Relaxed surfaces of La3Mn2Sb3O14 (R-3m)

Miller indices refer to the conventional cell with roughly a = 7.6 Å, c = 18.0 Å. A slab's termination, or an adsorbate's site, needn't be the most stable one. Unless it was free, the lattice is the bulk crystal's, which may come from another functional.

A (11-20) slab (9 La, 6 Mn, 42 O and 9 Sb atoms, net moment 2 μB), relaxed in r2SCAN with the first 22 atoms held:
66
Lattice="7.3607 0 0 -0.4142 10.5468 0 0 0 25.5006" pbc="T T F"
O 3.99 4.007 11.602
O 2.957 6.539 11.602
O 6.89 3.886 11.779
O 0.056 6.66 11.779
La 1.737 2.637 12.007
Sb 5.417 2.637 12.007
Sb 1.529 7.91 12.007
La 5.21 7.91 12.007
O 3.944 1.387 12.235
O 3.003 9.16 12.235
O 6.844 1.266 12.411
O 0.102 9.281 12.411
Sb 0 0 13.898
Mn 3.68 0 13.898
O 1.708 0.931 13.898
O 5.316 3.339 13.898
O 1.867 4.09 13.898
La -0.207 5.273 13.898
Mn 3.473 5.273 13.898
O 5.079 6.457 13.898
O 1.63 7.208 13.898
O 5.239 9.616 13.898
O 6.873 1.416 7.849
O 0.074 9.131 7.849
O 3.874 1.539 7.915
O 3.072 9.008 7.915
La 1.634 2.77 8.217
La 5.312 7.777 8.217
Sb 5.416 2.62 8.374
Sb 1.53 7.926 8.374
O 6.779 3.97 8.497
O 0.167 6.577 8.497
O 3.962 4.003 8.646
O 2.985 6.544 8.646
Mn 0 0 9.317
La 3.68 0 9.949
O 1.617 1.269 9.883
O 5.329 9.278 9.883
O 1.749 4.327 10.083
Mn -0.207 5.273 10.092
Sb 3.473 5.273 10.109
O 5.197 6.22 10.083
O 5.44 1.88 10.166
O 1.507 8.667 10.166
O 3.887 1.28 15.291
O 3.06 9.267 15.291
O 6.817 1.258 15.376
O 0.129 9.289 15.376
Sb 5.309 2.571 15.783
Sb 1.637 7.976 15.783
La 1.664 2.628 15.908
La 5.283 7.919 15.908
O 6.8 3.853 15.98
O 0.146 6.694 15.98
O 3.846 3.954 16.111
O 3.1 6.593 16.111
Mn -0.207 5.273 17.229
Mn 0 0 17.32
O 1.48 4.604 17.422
O 5.466 5.943 17.422
O 1.616 1.053 17.519
O 5.331 9.493 17.519
La 3.68 0 17.624
O 5.183 1.918 17.561
Sb 3.473 5.273 17.608
O 1.763 8.629 17.561

A (01-12) slab (6 La, 4 Mn, 28 O and 6 Sb atoms, net moment 4 μB), relaxed in r2SCAN:
44
Lattice="7.3607 0 0 0 7.5649 0 0 0 26.1868" pbc="T T F"
Sb 2.102 1.688 8.108
La 5.8 6.059 8.213
O 1.971 3.552 8.571
O 5.499 4.156 9.138
O 3.661 6.241 9.154
O 0.64 1.295 9.349
O 0.422 6.119 9.323
O 3.587 1.512 9.362
Mn 3.528 4.164 9.905
O 5.831 0.003 9.978
La 0.122 3.655 10.321
Mn 0.241 7.447 10.546
Sb 3.934 7.553 10.557
O 2.083 7.482 11.323
O 2.171 3.833 11.574
O 7.295 1.428 11.831
O 4.314 6.029 11.822
O 7.258 6.038 11.821
O 4.32 1.346 11.939
O 5.891 3.702 12.345
Sb 5.859 1.815 13.112
La 2.173 1.888 13.074
Sb 5.803 5.598 13.075
La 2.128 5.67 13.113
O 5.771 7.485 13.842
O 7.343 5.128 14.248
O 7.348 2.247 14.365
O 4.404 2.255 14.366
O 4.367 5.211 14.356
O 2.131 0.05 14.613
O 2.218 3.7 14.864
Mn 4.061 3.665 15.641
Sb 0.367 3.77 15.63
La 4.179 7.437 15.866
O 5.831 3.786 16.208
Mn 0.774 0.382 16.282
O 3.661 5.078 16.838
O 0.714 5.295 16.825
O 3.88 2.337 16.863
O 6.163 0.373 17.048
O 0.64 2.459 17.032
O 2.331 7.334 17.616
La 5.863 2.276 17.974
Sb 2.2 5.471 18.079

A (21-31) slab (15 La, 10 Mn, 70 O and 15 Sb atoms, net moment 1.9 μB), relaxed in r2SCAN with the first 42 atoms held:
110
Lattice="7.3607 0 0 3.059 16.2661 0 0 0 27.8383" pbc="T T F"
O 5.239 8.472 11.732
La 1.737 1.245 11.949
Sb 5.417 1.245 11.949
Mn 3.266 9.378 11.949
Sb 6.946 9.378 11.949
O 8.654 10.284 12.165
O 6.89 2.407 12.461
O 3.99 2.484 12.661
O 4.902 12.625 12.725
O 8.814 13.356 12.9
O 7.417 5.105 13.106
O 7.463 7.801 13.1
O 2.957 4.947 13.25
Sb 1.529 6.374 13.175
La 5.21 6.374 13.175
O 3.003 7.643 13.243
Mn 3.059 14.507 13.175
La 6.739 14.507 13.175
O 4.665 15.658 13.45
O 5.518 0.122 13.625
O 6.43 10.264 13.689
O 3.53 10.34 13.888
O 1.765 2.464 14.185
Sb 3.473 3.37 14.401
Mn 7.154 3.37 14.401
Sb 5.003 11.503 14.401
La 8.683 11.503 14.401
O 5.181 4.276 14.618
O 6.476 12.665 14.914
O 3.575 12.742 15.113
O 1.429 6.617 15.178
O 5.341 7.347 15.352
La 1.737 0.366 15.627
Sb 5.417 0.366 15.627
O 3.99 1.793 15.553
La 3.266 8.499 15.627
Mn 6.946 8.499 15.627
O 7.003 15.363 15.559
O 6.89 1.634 15.696
O 9.903 15.204 15.702
O 8.552 9.65 15.903
O 5.103 10.38 16.077
O 8.72 8.514 7.952
O 6.947 3.088 8.101
O 4.03 0.605 8.212
La 1.818 1.942 8.198
O 3.941 3.248 8.174
O 5.61 9.198 8.174
O 6.907 0.546 8.348
Sb 5.403 1.972 8.39
La 3.482 10.275 8.444
Mn 7.388 9.726 8.465
O 8.613 11.068 8.669
O 4.669 12.234 8.817
O 3.052 6.112 8.858
O 7.387 6.124 9.068
O 8.681 14.468 9.329
La 5.235 7.227 9.439
Sb 1.588 7.234 9.489
Sb 2.983 15.348 9.637
Mn 6.805 15.327 9.551
O 4.804 16.08 9.552
Mn 3.491 4.394 9.968
O 3.031 8.491 10.112
O 1.87 2.945 10.198
O 5.435 2.31 10.293
O 7.5 8.504 10.257
La 7.203 4.308 10.632
La 8.634 12.329 10.64
Sb 4.964 12.372 10.713
O 6.445 13.672 10.749
O 3.51 11.033 10.84
O 6.43 10.982 10.814
O 3.515 13.834 10.821
O 5.114 5.348 10.877
O 1.606 6.143 11.191
O 6.893 0.044 11.282
O 3.958 0.078 11.4
O 2.947 4.227 16.108
O 7.351 4.289 16.156
O 8.71 12.759 16.518
Mn 6.799 13.604 16.738
Sb 1.447 5.376 16.851
Sb 3.059 13.609 16.85
La 5.154 5.477 16.975
O 4.769 14.534 17.058
O 2.884 6.583 17.367
O 5.333 0.664 17.576
O 7.362 6.45 17.729
O 6.582 12.049 17.747
O 1.945 1.204 17.87
Mn 3.245 2.812 17.872
O 6.716 9.129 17.943
O 3.436 9.365 17.858
O 3.489 12.013 17.889
La 8.672 10.625 18.052
Sb 5.094 10.728 18.122
La 7.082 2.504 18.154
O 5.053 3.535 18.197
O 1.588 4.092 18.335
O 7.109 14.597 18.317
O 9.925 14.428 18.637
O 4.943 7.121 18.872
Mn 3.236 7.822 18.872
Sb 8.535 15.743 19.1
La 5.025 15.664 19.226
Sb 6.941 7.673 19.275
O 8.944 8.446 19.354
O 7.006 0.551 19.694
O 7.129 16.209 20.288

A (10-11) slab (6 La, 4 Mn, 28 O and 6 Sb atoms, net moment 1 μB), relaxed in r2SCAN with the first 18 atoms held:
44
Lattice="7.3607 0 0 -3.4732 6.4897 0 0 0 26.5311" pbc="T T F"
La 0.207 2.081 11.436
Mn 3.887 2.081 11.436
Sb -1.529 5.325 11.436
La 2.151 5.325 11.436
O 2.282 3.042 12.126
O -3.003 6.208 12.35
O -1.63 3.653 12.564
O -0.102 6.203 12.564
O 4.404 1.771 14.04
O -0.056 1.972 13.967
O 2.122 5.609 13.967
Sb -1.529 3.121 14.51
La 2.151 3.121 14.51
Mn -3.266 6.366 14.51
Sb 0.414 6.366 14.51
O -0.102 4.47 14.98
O 2.18 0.633 15.053
O 4.358 4.269 15.053
O -1.5 3.578 8.017
O 0.025 6.124 8.017
O -3.065 6.245 8.019
Sb 2.031 0.987 8.376
La 5.637 1.033 8.352
Sb 3.976 4.233 8.376
Mn 0.249 4.26 8.532
O 0.531 2.34 8.919
O 2.075 4.918 8.919
O 3.56 2.277 9.096
O 1.991 0.504 10.325
O 4.383 4.496 10.325
O -0.046 4.437 10.574
O 5.534 1.094 10.654
O 4.405 0.151 16.368
O 5.833 2.534 16.368
O 7.358 0.002 16.513
O 2.115 3.142 16.948
La 2.279 0.8 17.602
Sb 5.891 0.88 17.557
La 4.257 4.103 17.602
Mn 0.681 4.002 17.875
O -0.896 4.946 18.145
O 4.375 1.788 18.443
O 0.092 1.974 18.374
O 2.19 5.478 18.374
